Relaxed structures from a DFT study of one W atom on free-standing monolayer 1H-WSe2 with O in place of one Se of the upper face

They can include metastable forms and reference structures, such as a clean host or a free molecule. Learned potentials proposed many of the starting structures, and made any amorphous part.

A slab (OSe53W28), relaxed in r2SCAN+rVV10:
82
Lattice="14.8463 8.5715 0 -14.8463 8.5715 0 0 0 17" pbc="T T F"
Se -0.001 0.41 6.378
Se -1.714 2.983 6.784
Se 1.712 2.982 6.784
Se -6.622 5.709 6.923
Se 6.619 5.709 6.923
Se -3.329 5.757 6.899
Se -0.001 5.788 6.87
Se 3.327 5.757 6.9
Se -11.536 8.528 6.858
Se 11.534 8.528 6.858
Se -8.264 8.569 6.928
Se -4.969 8.575 6.944
Se 4.966 8.575 6.944
Se 8.262 8.569 6.928
Se -9.875 11.429 6.895
Se -6.58 11.425 6.948
Se 6.577 11.425 6.948
Se 9.873 11.429 6.895
Se -1.657 8.589 6.958
Se 1.655 8.589 6.958
Se -3.281 11.408 6.996
Se -0.001 11.399 7.048
Se 3.279 11.408 6.996
Se -1.634 14.175 6.982
Se 1.631 14.176 6.982
Se -4.916 14.271 6.957
Se 4.914 14.271 6.957
W -0.001 15.711 8.082
W -1.582 1.034 8.339
W 1.58 1.033 8.34
W -3.315 3.834 8.536
W -0.001 3.842 8.464
W 3.313 3.833 8.537
W -8.263 6.663 8.594
W -4.972 6.661 8.592
W -1.662 6.661 8.577
W 1.66 6.661 8.577
W 4.97 6.661 8.592
W 8.26 6.663 8.593
W -9.948 9.526 8.558
W -6.623 9.516 8.608
W -3.33 9.494 8.636
W 3.327 9.495 8.636
W 6.621 9.517 8.608
W 9.947 9.526 8.558
W -8.249 12.374 8.589
W -4.944 12.369 8.636
W 4.942 12.369 8.637
W 8.246 12.374 8.589
W -3.254 15.216 8.607
W 3.251 15.216 8.607
W -0.001 9.48 8.66
W -1.66 12.273 8.726
W 1.657 12.274 8.726
O -0.001 0.231 9.402
Se -1.61 2.829 10.12
Se 1.608 2.829 10.12
Se -4.918 2.85 10.228
Se 4.916 2.85 10.228
Se -3.306 5.694 10.239
Se -0.001 5.673 10.207
Se 3.304 5.694 10.239
Se -11.718 8.614 10.164
Se -8.312 8.577 10.248
Se 8.31 8.577 10.248
Se 11.716 8.614 10.165
Se -9.894 5.736 10.267
Se -6.612 5.702 10.259
Se 6.61 5.702 10.259
Se 9.891 5.736 10.266
Se -4.995 8.538 10.281
Se -1.675 8.512 10.291
Se 1.673 8.512 10.291
Se 4.992 8.538 10.281
Se -3.367 11.343 10.34
Se 3.364 11.343 10.34
Se -6.625 11.42 10.277
Se 6.623 11.42 10.277
W -0.003 15.483 10.328
Se -0.001 11.325 10.372
Se -1.907 14.081 10.621
Se 1.903 14.083 10.622

A slab (OSe53W28), relaxed in r2SCAN+rVV10:
82
Lattice="14.8463 8.5715 0 -14.8463 8.5715 0 0 0 17" pbc="T T F"
Se -0.001 16.909 6.371
Se -1.704 14.171 6.648
Se 1.701 14.171 6.648
Se -11.48 8.584 6.669
Se 11.478 8.584 6.669
Se -9.858 5.695 6.755
Se -6.584 5.718 6.838
Se 6.582 5.718 6.837
Se 9.855 5.695 6.755
Se -1.66 8.543 6.85
Se 1.658 8.544 6.85
Se -8.278 8.599 6.835
Se -4.976 8.564 6.835
Se 4.973 8.564 6.835
Se 8.276 8.599 6.835
Se -6.642 11.425 6.82
Se -3.342 11.383 6.775
Se -0.001 11.362 6.751
Se 3.34 11.383 6.775
Se 6.639 11.425 6.82
Se -4.883 2.9 6.876
Se 4.881 2.9 6.875
Se -3.278 5.71 6.905
Se 3.276 5.71 6.905
Se -1.563 2.889 7.03
Se 1.561 2.889 7.03
Se -0.001 5.704 6.957
W -13.395 9.223 8.188
W 13.393 9.223 8.189
W -0.001 15.152 8.219
W -3.285 15.232 8.348
W 3.283 15.232 8.348
W -1.656 12.346 8.395
W 1.654 12.346 8.395
W -6.588 3.817 8.509
W 6.586 3.817 8.509
W -8.271 6.669 8.471
W -4.965 6.688 8.524
W 4.963 6.688 8.523
W 8.269 6.669 8.471
W -9.964 9.542 8.489
W -6.623 9.535 8.497
W -3.322 9.531 8.488
W -0.001 9.531 8.485
W 3.32 9.531 8.488
W 6.621 9.535 8.497
W 9.962 9.541 8.489
W -4.958 12.384 8.45
W 4.956 12.385 8.45
W -3.295 3.852 8.608
W 3.293 3.852 8.607
W -1.655 6.702 8.578
W 1.652 6.702 8.578
W -0.001 3.936 8.824
O -0.001 16.856 9.359
Se -11.75 8.565 10.025
Se 11.747 8.565 10.025
Se -1.606 14.3 9.987
Se 1.604 14.3 9.987
Se -8.306 8.573 10.141
Se 8.304 8.573 10.141
Se -3.294 11.462 10.112
Se -0.001 11.465 10.095
Se 3.292 11.462 10.112
Se -4.883 14.31 10.09
Se 4.881 14.31 10.09
W 0 1.594 10.192
Se -6.638 5.73 10.167
Se 6.636 5.73 10.166
Se -3.344 5.795 10.234
Se 3.342 5.796 10.234
Se -4.977 8.605 10.171
Se -1.667 8.649 10.183
Se 1.664 8.649 10.183
Se 4.975 8.605 10.171
Se -9.887 11.413 10.197
Se -6.589 11.447 10.152
Se 6.587 11.447 10.152
Se 9.884 11.413 10.197
Se -0.001 5.906 10.33
Se -1.779 3.183 10.629
Se 1.778 3.184 10.629

A slab (OSe53W28), relaxed in r2SCAN+rVV10:
82
Lattice="14.8463 8.5715 0 -14.8463 8.5715 0 0 0 17" pbc="T T F"
Se -0.015 16.661 5.672
W -0.018 0.744 7.601
Se -1.622 2.803 7.849
Se 1.584 2.802 7.848
Se -6.621 5.713 7.949
Se -3.319 5.683 7.941
Se -0.019 5.713 7.916
Se 3.281 5.683 7.941
Se 6.583 5.713 7.949
Se 9.884 5.724 7.943
Se -4.968 8.577 7.944
Se -1.671 8.58 7.928
Se 1.633 8.58 7.927
Se 4.93 8.577 7.943
Se -3.304 11.462 7.934
Se -0.019 11.461 7.918
Se 3.267 11.462 7.934
Se 4.925 14.296 7.943
Se -1.625 14.379 7.911
Se 1.588 14.379 7.911
Se -11.591 8.579 7.96
Se -8.285 8.575 7.962
Se 8.248 8.575 7.962
Se 11.553 8.58 7.96
Se -9.913 11.41 7.951
Se -6.618 11.429 7.951
Se 6.581 11.429 7.951
Se 9.875 11.41 7.951
W -0.019 15.533 9.492
W -3.296 3.753 9.604
W -0.019 3.782 9.574
W 3.258 3.753 9.604
W 6.573 3.808 9.616
W -8.272 6.665 9.618
W -4.962 6.662 9.604
W -1.664 6.657 9.585
W 1.626 6.657 9.585
W 4.924 6.662 9.603
W 8.234 6.665 9.618
W 11.545 6.685 9.601
W -13.289 9.463 9.638
W -9.942 9.526 9.635
W -6.619 9.524 9.615
W -3.31 9.543 9.596
W -0.019 9.543 9.586
W 3.273 9.543 9.596
W 6.581 9.523 9.614
W 9.904 9.526 9.635
W 13.251 9.463 9.639
W -4.961 12.393 9.605
W -1.642 12.438 9.584
W 1.605 12.438 9.584
W 4.923 12.393 9.605
W 8.236 12.379 9.616
W 3.264 15.256 9.601
O -0.019 0.052 10.699
Se -0.019 5.695 11.241
Se -1.662 8.575 11.25
Se 1.624 8.575 11.25
Se -0.019 11.464 11.248
Se -1.575 14.405 11.211
Se 1.538 14.406 11.212
Se -1.622 2.817 11.279
Se 1.585 2.817 11.278
Se -4.947 2.859 11.285
Se 4.909 2.859 11.285
Se -6.61 5.717 11.278
Se -3.304 5.683 11.251
Se 3.266 5.683 11.251
Se 6.573 5.717 11.278
Se 9.9 5.719 11.272
Se -11.592 8.531 11.328
Se 11.554 8.531 11.328
Se -8.273 8.571 11.284
Se -4.951 8.576 11.267
Se 4.914 8.576 11.267
Se 8.235 8.571 11.284
Se -6.61 11.433 11.275
Se 6.572 11.433 11.275
Se -3.286 11.466 11.256
Se 3.249 11.466 11.256
Se 4.909 14.29 11.272

A slab (OSe53W28, net moment 4 μB), relaxed in r2SCAN+rVV10:
82
Lattice="14.8463 8.5715 0 -14.8463 8.5715 0 0 0 17" pbc="T T F"
W -0.002 2.02 5.774
Se -0.001 17.131 7.573
Se -1.671 2.85 7.803
Se 1.669 2.85 7.803
Se -11.544 8.58 7.821
Se 11.542 8.58 7.821
Se -1.633 14.272 7.838
Se 1.63 14.272 7.838
Se 4.962 2.864 7.875
Se -6.603 5.717 7.893
Se -3.31 5.713 7.884
Se -0.001 5.724 7.852
Se 3.308 5.713 7.884
Se 6.6 5.717 7.893
Se -8.251 8.575 7.885
Se -4.952 8.572 7.899
Se -1.654 8.569 7.892
Se 1.652 8.569 7.892
Se 4.95 8.572 7.899
Se 8.249 8.575 7.885
Se -6.595 11.427 7.893
Se -3.295 11.426 7.887
Se -0.001 11.416 7.88
Se 3.293 11.426 7.887
Se 6.592 11.427 7.893
Se 9.883 11.436 7.875
Se -4.951 14.281 7.867
Se 4.949 14.281 7.867
W -13.298 9.462 9.408
W 13.295 9.462 9.408
W -0.001 15.339 9.448
W -3.306 3.794 9.541
W -0.001 3.786 9.48
W 3.304 3.794 9.541
W -1.649 6.65 9.543
W 1.647 6.65 9.543
W -8.264 6.669 9.548
W 8.261 6.669 9.548
W -9.925 9.529 9.529
W 9.923 9.529 9.529
W -1.637 12.393 9.538
W 1.634 12.393 9.538
W -3.275 15.249 9.498
W 3.273 15.249 9.498
W -4.95 6.663 9.56
W 4.948 6.664 9.56
W -6.606 9.524 9.56
W -3.299 9.526 9.56
W -0.001 9.52 9.555
W 3.296 9.526 9.56
W 6.604 9.524 9.56
W -8.245 12.38 9.555
W -4.939 12.388 9.55
W 4.937 12.388 9.55
W 8.243 12.38 9.556
O 14.845 8.57 10.436
Se -1.606 2.762 11.135
Se 1.603 2.762 11.135
Se -11.657 8.584 11.145
Se 11.655 8.584 11.145
Se -9.939 5.737 11.197
Se -6.612 5.716 11.219
Se -3.291 5.689 11.215
Se -0.001 5.662 11.187
Se 3.289 5.689 11.215
Se 6.609 5.716 11.219
Se 9.937 5.737 11.197
Se -8.284 8.576 11.21
Se -4.952 8.571 11.226
Se -1.648 8.556 11.217
Se 1.646 8.556 11.217
Se 4.95 8.571 11.226
Se 8.282 8.576 11.21
Se -9.911 11.418 11.211
Se -6.592 11.435 11.221
Se -3.283 11.448 11.216
Se -0.001 11.44 11.212
Se 3.281 11.448 11.216
Se 6.59 11.435 11.221
Se 9.908 11.418 11.211
Se -1.597 14.361 11.163
Se 1.594 14.361 11.163

A slab (OSe53W28, net moment 2 μB), relaxed in r2SCAN+rVV10:
82
Lattice="14.8463 8.5715 0 -14.8463 8.5715 0 0 0 17" pbc="T T F"
Se 11.3 8.411 6.434
Se 0.077 17.088 6.604
Se -4.944 2.915 6.744
Se -1.681 3.122 6.657
Se -11.504 8.554 6.744
Se -4.983 14.243 6.748
Se 1.695 14.235 6.735
Se -1.586 14.254 6.7
Se -6.607 5.729 6.76
Se 6.556 5.691 6.815
Se -3.319 5.793 6.811
Se 1.65 8.544 6.82
Se 4.931 8.519 6.808
Se -8.259 8.586 6.802
Se -4.965 8.62 6.78
Se -1.654 8.59 6.796
Se 8.207 8.564 6.753
Se -6.643 11.441 6.8
Se -3.309 11.44 6.773
Se 0.008 11.405 6.768
Se 3.317 11.384 6.765
Se 6.597 11.397 6.76
Se 4.975 14.256 6.755
Se 4.874 2.853 6.859
Se 3.258 5.636 6.87
Se -0.001 5.729 6.862
Se 1.509 2.768 7.005
W 13.019 9.571 7.81
W 9.946 9.537 8.326
W -3.247 15.242 8.312
W -8.249 6.655 8.438
W -4.99 6.723 8.441
W 8.25 6.665 8.428
W 6.593 9.508 8.445
W -4.958 12.383 8.445
W -1.636 12.399 8.417
W 1.675 12.352 8.422
W 4.96 12.353 8.427
W 8.236 12.381 8.416
W 0.07 15.231 8.373
W 3.337 15.211 8.421
W 6.57 3.8 8.494
W -3.314 3.882 8.474
W 4.926 6.635 8.5
W -1.658 6.724 8.494
W 1.646 6.668 8.518
W -13.126 9.24 8.529
W -9.916 9.496 8.487
W -6.609 9.546 8.462
W -0.005 9.532 8.464
W 3.307 9.511 8.466
W -3.304 9.556 8.454
W 3.234 3.749 8.551
W -0.175 3.904 8.639
O 0.412 16.78 9.7
W -0.648 1.307 9.805
Se 11.818 8.67 9.875
Se 9.967 5.767 10.049
Se -1.601 14.356 10.033
Se -6.61 5.704 10.101
Se 6.621 5.721 10.14
Se -3.377 5.817 10.117
Se -8.236 8.551 10.124
Se -4.961 8.613 10.122
Se -1.667 8.632 10.145
Se 1.652 8.604 10.147
Se 4.961 8.563 10.137
Se 8.327 8.591 10.054
Se -6.596 11.446 10.137
Se 3.314 11.424 10.109
Se 6.609 11.414 10.099
Se 9.887 11.405 10.059
Se -3.287 11.474 10.106
Se 0.003 11.456 10.098
Se 4.964 14.245 10.097
Se 1.669 14.251 10.07
Se 1.525 2.696 10.238
Se 3.278 5.68 10.19
Se -0.011 5.835 10.216
Se -11.472 8.455 10.197
Se -9.918 11.392 10.175
Se -1.813 3.35 10.566

A slab (OSe53W28, net moment 2 μB), relaxed in r2SCAN+rVV10:
82
Lattice="14.8463 8.5715 0 -14.8463 8.5715 0 0 0 17" pbc="T T F"
Se 0.117 17.071 6.64
Se -11.292 8.415 6.699
Se -1.633 3.128 6.845
Se -3.28 5.933 6.841
Se 0.009 5.932 6.837
Se 8.054 8.423 6.809
Se 1.579 2.757 6.916
Se 6.52 5.63 6.915
Se -6.52 5.673 6.923
Se 3.256 5.674 6.919
Se -8.162 8.526 6.906
Se 4.895 8.526 6.927
Se 11.424 8.452 6.864
Se -4.93 8.629 6.936
Se 1.663 8.624 6.931
Se -1.638 8.692 6.936
Se -9.927 11.376 6.894
Se -6.616 11.412 6.912
Se 3.342 11.412 6.904
Se 6.661 11.361 6.919
Se -3.292 11.474 6.937
Se 0.027 11.458 6.92
Se -5.014 14.235 6.903
Se 1.711 14.236 6.863
Se 5.068 14.183 6.878
Se -1.603 14.281 6.885
Se 10.004 11.337 6.988
W -0.312 1.613 8.437
W -12.881 9.145 8.402
W -11.424 6.606 8.505
W -9.866 9.443 8.539
W 11.904 10.231 8.536
W -3.311 15.137 8.548
W 0.074 15.281 8.478
W 3.266 3.74 8.555
W -3.243 4.204 8.586
W -0.007 4.183 8.566
W -8.181 6.614 8.569
W 4.895 6.609 8.59
W 8.145 6.6 8.581
W -4.916 6.722 8.602
W 1.646 6.715 8.595
W -1.633 6.798 8.604
W 9.584 9.194 8.569
W 6.564 9.443 8.589
W -6.586 9.533 8.594
W 3.303 9.539 8.596
W -3.291 9.591 8.61
W 0.025 9.586 8.604
W -8.293 12.309 8.58
W 5.01 12.318 8.573
W 8.296 12.335 8.583
W -4.989 12.374 8.59
W -1.61 12.429 8.585
W 1.705 12.383 8.568
O -14.581 8.501 9.474
Se 1.533 2.655 10.093
Se 3.254 5.637 10.243
Se -6.548 5.672 10.249
Se -8.219 8.527 10.234
Se 11.48 8.465 10.22
Se -9.957 11.346 10.224
Se 10.01 11.325 10.157
Se 6.653 11.373 10.247
Se 5.014 14.222 10.222
Se -4.986 14.26 10.244
Se 1.691 14.332 10.183
Se -1.554 14.386 10.2
Se -1.597 3.018 10.251
Se 6.525 5.624 10.255
Se 0.014 5.89 10.345
Se -11.441 8.434 10.267
Se 4.902 8.524 10.259
Se -4.946 8.627 10.272
Se 1.669 8.619 10.27
Se -1.632 8.689 10.282
Se -6.627 11.418 10.266
Se 3.335 11.443 10.258
Se -3.286 11.503 10.259
Se 0.041 11.495 10.256
Se -3.276 5.908 10.36
Se 8.077 8.426 10.353

A slab (OSe53W28, net moment 2 μB), relaxed in r2SCAN+rVV10:
82
Lattice="14.8463 8.5715 0 -14.8463 8.5715 0 0 0 17" pbc="T T F"
Se -0.001 16.662 5.672
W -0.002 0.745 7.601
Se -1.605 2.803 7.849
Se 1.602 2.803 7.848
Se -9.904 5.724 7.943
Se -6.603 5.713 7.949
Se -3.301 5.683 7.941
Se -0.001 5.713 7.916
Se 3.299 5.682 7.941
Se 6.601 5.713 7.949
Se 9.901 5.724 7.943
Se -4.95 8.576 7.944
Se -1.654 8.58 7.927
Se 1.651 8.58 7.927
Se 4.948 8.576 7.944
Se -3.287 11.462 7.934
Se -0.001 11.461 7.918
Se 3.284 11.462 7.934
Se -1.608 14.379 7.911
Se 1.605 14.379 7.911
Se -11.573 8.579 7.96
Se -8.268 8.574 7.962
Se 8.265 8.574 7.962
Se 11.571 8.579 7.96
Se -9.895 11.41 7.951
Se -6.601 11.429 7.951
Se 6.598 11.429 7.951
Se 9.893 11.41 7.951
W -0.001 15.533 9.492
W -6.593 3.807 9.617
W -3.278 3.752 9.604
W -0.001 3.782 9.574
W 3.276 3.752 9.604
W 6.59 3.807 9.616
W -11.565 6.684 9.6
W -8.254 6.664 9.619
W -4.944 6.661 9.604
W -1.646 6.657 9.585
W 1.644 6.657 9.585
W 4.942 6.661 9.604
W 8.252 6.664 9.619
W 11.563 6.684 9.601
W -13.271 9.463 9.638
W -9.924 9.526 9.635
W -6.601 9.523 9.615
W -3.293 9.543 9.596
W -0.001 9.542 9.586
W 3.29 9.543 9.596
W 6.599 9.523 9.615
W 9.922 9.526 9.635
W 13.269 9.463 9.638
W -4.943 12.393 9.605
W -1.625 12.438 9.584
W 1.622 12.437 9.584
W 4.94 12.393 9.605
O -0.001 0.051 10.699
Se -0.001 5.695 11.241
Se -1.644 8.575 11.25
Se 1.642 8.575 11.25
Se -0.001 11.464 11.248
Se -1.557 14.405 11.211
Se 1.555 14.405 11.211
Se -1.604 2.816 11.279
Se 1.602 2.816 11.278
Se -4.929 2.859 11.286
Se 4.927 2.859 11.286
Se -6.593 5.716 11.278
Se -3.286 5.683 11.251
Se 3.284 5.683 11.251
Se 6.59 5.717 11.278
Se -11.574 8.53 11.328
Se 11.572 8.53 11.328
Se -8.255 8.57 11.284
Se -4.934 8.576 11.267
Se 4.931 8.575 11.267
Se 8.252 8.57 11.284
Se -6.593 11.433 11.276
Se 6.59 11.433 11.275
Se -3.268 11.466 11.256
Se 3.266 11.466 11.255
Se -4.929 14.29 11.272
Se 4.926 14.29 11.272

A slab (OSe53W28, net moment 2 μB), relaxed in r2SCAN+rVV10:
82
Lattice="14.8463 8.5715 0 -14.8463 8.5715 0 0 0 17" pbc="T T F"
Se -1.834 3.375 6.381
Se 0.341 16.82 6.5
Se 1.495 2.769 6.79
Se -0.018 5.945 6.774
Se -11.413 8.518 6.817
Se 1.779 14.142 6.824
Se 4.922 2.854 6.888
Se -9.828 5.684 6.904
Se 3.259 5.711 6.88
Se 6.594 5.725 6.943
Se -6.591 5.752 6.936
Se -3.378 5.872 6.895
Se -8.214 8.593 6.935
Se 1.635 8.638 6.928
Se 4.944 8.562 6.915
Se -1.686 8.684 6.949
Se 3.326 11.398 6.927
Se 6.6 11.421 6.928
Se 9.825 11.421 6.907
Se 9.891 5.758 6.969
Se -4.953 8.647 6.966
Se 8.281 8.571 6.964
Se -6.6 11.46 6.964
Se -3.297 11.509 7.006
Se -0.036 11.473 6.965
Se -1.691 14.351 7.038
Se 11.776 8.722 7.251
W -0.814 1.531 7.601
W -0.109 4.05 8.367
W -13.125 9.29 8.434
W 3.214 3.767 8.506
W -3.366 3.887 8.46
W 1.611 6.694 8.548
W 0.263 15.155 8.513
W 3.354 15.201 8.54
W -6.612 3.839 8.593
W 6.549 3.809 8.591
W -8.236 6.683 8.597
W -4.965 6.732 8.62
W -1.653 6.737 8.552
W 4.902 6.655 8.571
W 8.232 6.668 8.644
W -9.908 9.519 8.569
W 3.308 9.516 8.594
W 6.582 9.511 8.596
W -6.607 9.555 8.629
W -0.011 9.571 8.62
W 1.684 12.355 8.599
W 4.964 12.371 8.592
W -3.32 9.589 8.65
W 9.83 9.597 8.681
W -4.98 12.43 8.655
W -1.634 12.447 8.664
W 11.397 6.682 8.758
W 13.384 8.516 9.389
O 0.413 16.798 9.728
Se -1.62 2.641 9.837
Se 1.475 2.759 10.015
Se 4.843 2.863 10.212
Se -4.933 2.95 10.247
Se -9.875 5.709 10.249
Se -3.278 5.713 10.216
Se -0.033 5.729 10.223
Se 3.226 5.652 10.192
Se -11.55 8.537 10.237
Se -6.606 5.739 10.275
Se 6.526 5.707 10.259
Se 4.927 8.541 10.257
Se -8.274 8.59 10.265
Se -4.963 8.612 10.311
Se -1.659 8.597 10.277
Se 1.645 8.568 10.252
Se 8.169 8.59 10.305
Se 3.327 11.405 10.267
Se 6.599 11.428 10.261
Se -6.661 11.45 10.289
Se -3.302 11.496 10.322
Se 0.019 11.463 10.303
Se 1.761 14.24 10.273
Se -1.56 14.466 10.296
Se 9.793 5.687 10.388
Se 11.24 8.553 10.619

A slab (OSe53W28), relaxed in r2SCAN+rVV10:
82
Lattice="14.8463 8.5715 0 -14.8463 8.5715 0 0 0 17" pbc="T T F"
Se 0.187 16.955 6.329
Se -11.49 8.576 6.64
Se 11.438 8.586 6.568
Se 1.742 14.146 6.566
Se -1.68 14.207 6.576
Se -6.586 5.707 6.749
Se 9.859 5.714 6.695
Se -8.263 8.586 6.733
Se -4.974 8.596 6.732
Se -3.337 11.415 6.694
Se 0.009 11.364 6.673
Se 3.35 11.354 6.702
Se -6.649 11.451 6.738
Se 5.001 14.246 6.677
Se -4.888 2.91 6.824
Se 4.868 2.886 6.791
Se -3.287 5.739 6.832
Se 3.248 5.669 6.849
Se 6.568 5.722 6.784
Se 1.656 8.527 6.785
Se 4.966 8.528 6.785
Se -1.662 8.559 6.772
Se 8.271 8.598 6.789
Se 6.639 11.398 6.752
Se -0.038 5.698 6.886
Se -1.633 2.851 7.023
Se 1.463 2.869 6.955
W 13.393 9.083 8.039
W 0.071 15.142 8.139
W 11.571 6.686 8.284
W -13.257 9.287 8.288
W 1.675 12.333 8.32
W -1.64 12.369 8.31
W 3.31 15.202 8.286
W -6.601 3.813 8.441
W 6.568 3.811 8.436
W -8.258 6.665 8.383
W -4.986 6.728 8.424
W 8.267 6.669 8.418
W -9.932 9.515 8.4
W -6.625 9.55 8.4
W -0.002 9.536 8.41
W 3.318 9.511 8.425
W 6.609 9.518 8.445
W -3.324 9.557 8.399
W 9.965 9.552 8.436
W -4.959 12.4 8.375
W 4.962 12.362 8.376
W 3.234 3.767 8.504
W 4.934 6.65 8.475
W -1.66 6.735 8.517
W 1.625 6.686 8.515
W -3.349 3.921 8.571
W -0.106 4.004 8.767
O 0.111 16.825 9.264
Se -1.572 14.321 9.903
Se 1.632 14.275 9.926
Se -11.611 8.48 10.011
Se 11.783 8.614 10.01
Se 3.299 11.445 10.044
Se -3.285 11.486 10.027
Se 0.004 11.471 10.014
Se -4.871 14.319 10.026
Se 4.916 14.282 10.013
W -0.584 1.526 10.073
Se -6.636 5.741 10.082
Se 6.622 5.713 10.106
Se -8.277 8.568 10.056
Se -4.985 8.641 10.077
Se 1.656 8.641 10.113
Se 4.957 8.572 10.116
Se 8.304 8.572 10.087
Se -1.677 8.684 10.109
Se -9.915 11.388 10.109
Se 6.581 11.436 10.09
Se 9.867 11.429 10.146
Se -6.596 11.452 10.068
Se 1.606 2.708 10.243
Se 3.285 5.692 10.159
Se -3.4 5.896 10.158
Se -0.005 5.945 10.296
Se -1.848 3.456 10.671

A slab (OSe53W28, net moment 2 μB), relaxed in r2SCAN+rVV10:
82
Lattice="14.8463 8.5715 0 -14.8463 8.5715 0 0 0 17" pbc="T T F"
Se -0.001 0.063 6.029
Se -11.464 8.515 6.016
Se 11.462 8.515 6.016
Se -4.952 2.871 6.113
Se -1.656 2.9 6.076
Se 1.654 2.9 6.076
Se 4.949 2.871 6.113
Se -6.581 5.717 6.131
Se 6.579 5.717 6.131
Se -8.211 8.565 6.115
Se 8.209 8.565 6.114
Se -6.591 11.428 6.133
Se 6.588 11.428 6.133
Se -4.963 14.269 6.12
Se -1.606 14.335 6.15
Se 1.604 14.335 6.15
Se 4.961 14.269 6.12
Se -3.296 5.709 6.156
Se -0.001 5.72 6.16
Se 3.293 5.709 6.156
Se -4.923 8.577 6.151
Se -1.642 8.58 6.17
Se 1.639 8.58 6.17
Se 4.92 8.577 6.151
Se -3.276 11.449 6.157
Se 3.274 11.449 6.157
Se -0.001 11.453 6.169
W -13.103 9.525 7.653
W 13.1 9.525 7.653
W -6.599 3.809 7.793
W -3.291 3.773 7.791
W -0.001 3.782 7.792
W 3.289 3.773 7.791
W 6.596 3.809 7.793
W -11.538 6.678 7.763
W -8.239 6.663 7.786
W -4.944 6.666 7.814
W -1.649 6.661 7.828
W 1.647 6.661 7.828
W 4.941 6.666 7.814
W 8.236 6.663 7.786
W 11.536 6.678 7.763
W -9.884 9.519 7.751
W -6.587 9.524 7.8
W -3.289 9.54 7.827
W -0.001 9.542 7.837
W 3.287 9.54 7.827
W 6.585 9.524 7.8
W 9.882 9.519 7.751
W -4.949 12.386 7.804
W -1.637 12.43 7.822
W 1.635 12.43 7.822
W 4.946 12.385 7.804
W -0.001 15.431 7.807
Se -9.903 5.728 9.45
Se 9.9 5.728 9.449
Se -11.537 8.569 9.404
Se -8.253 8.571 9.445
Se 8.251 8.571 9.445
Se 11.534 8.569 9.404
Se -9.893 11.404 9.445
Se 9.89 11.404 9.445
Se -1.601 2.78 9.506
Se 1.599 2.78 9.506
Se -6.603 5.71 9.466
Se -3.3 5.681 9.473
Se -0.001 5.69 9.477
Se 3.298 5.681 9.473
Se 6.6 5.71 9.466
Se -4.947 8.577 9.479
Se -1.65 8.576 9.496
Se 1.648 8.576 9.496
Se 4.944 8.577 9.479
Se -6.6 11.431 9.464
Se 6.598 11.431 9.464
Se -3.291 11.466 9.483
Se -0.001 11.473 9.494
Se 3.288 11.466 9.483
Se -1.62 14.402 9.456
Se 1.618 14.402 9.456
W -0.001 0.662 9.586
O -0.002 16.81 10.984

A slab (OSe53W28, net moment 2 μB), relaxed in r2SCAN+rVV10:
82
Lattice="14.8463 8.5715 0 -14.8463 8.5715 0 0 0 17" pbc="T T F"
Se -0.032 16.596 6.188
Se 1.604 2.742 7.234
Se -1.588 3.134 7.214
Se 11.404 8.465 7.245
Se -1.696 14.234 7.216
Se 1.763 14.235 7.232
Se 6.539 5.648 7.348
Se -9.815 5.697 7.342
Se -3.279 5.886 7.313
Se 8.088 8.467 7.265
Se -11.47 8.592 7.335
Se -3.299 11.431 7.342
Se 0.045 11.435 7.312
Se 3.357 11.417 7.326
Se -5.037 14.231 7.308
Se -6.53 5.689 7.383
Se 3.286 5.671 7.363
Se 0.041 5.808 7.354
Se 4.917 8.548 7.365
Se -8.211 8.552 7.378
Se -4.939 8.605 7.389
Se -1.621 8.63 7.368
Se 1.669 8.589 7.355
Se -9.902 11.38 7.383
Se -6.615 11.401 7.358
Se 6.672 11.404 7.361
Se 10.06 11.327 7.473
W -0.401 1.003 7.903
W 0.044 15.347 8.675
W -3.326 15.15 8.918
W -2.789 1.612 8.989
W -6.537 3.78 9.042
W 3.265 3.751 9.027
W 0.101 3.899 8.996
W -8.191 6.649 9.037
W 4.928 6.63 9.025
W 8.165 6.623 9.01
W -11.503 6.68 8.957
W -1.625 6.737 9.044
W 1.674 6.691 9.033
W 9.657 9.226 9.013
W -6.59 9.529 9.05
W 3.299 9.541 9.022
W 6.579 9.483 9.027
W -3.272 9.565 9.036
W 0.035 9.57 9.019
W -8.261 12.344 9.034
W -4.968 12.373 9.006
W -1.605 12.418 8.954
W 1.697 12.399 8.963
W 4.997 12.357 9.004
W -3.189 4.137 9.065
W -4.914 6.704 9.06
W -13.014 9.532 9.06
W -9.861 9.482 9.06
O -14.753 8.611 9.629
Se -1.529 14.434 10.491
Se 1.569 14.415 10.511
Se 10.006 11.334 10.62
Se 0.039 11.507 10.647
Se -4.961 14.27 10.65
Se 1.653 2.819 10.722
Se -1.554 2.965 10.688
Se -6.555 5.681 10.71
Se 3.299 5.668 10.689
Se 6.558 5.662 10.699
Se 0.039 5.761 10.702
Se -8.209 8.539 10.724
Se 11.509 8.45 10.665
Se -4.924 8.624 10.714
Se 1.665 8.604 10.698
Se 4.914 8.554 10.688
Se -1.606 8.651 10.703
Se -9.912 11.401 10.701
Se -6.591 11.433 10.706
Se 6.639 11.41 10.686
Se -3.25 11.504 10.66
Se 3.315 11.47 10.669
Se 4.959 14.266 10.653
Se -3.267 5.872 10.812
Se -11.491 8.469 10.773
Se 8.111 8.461 10.775
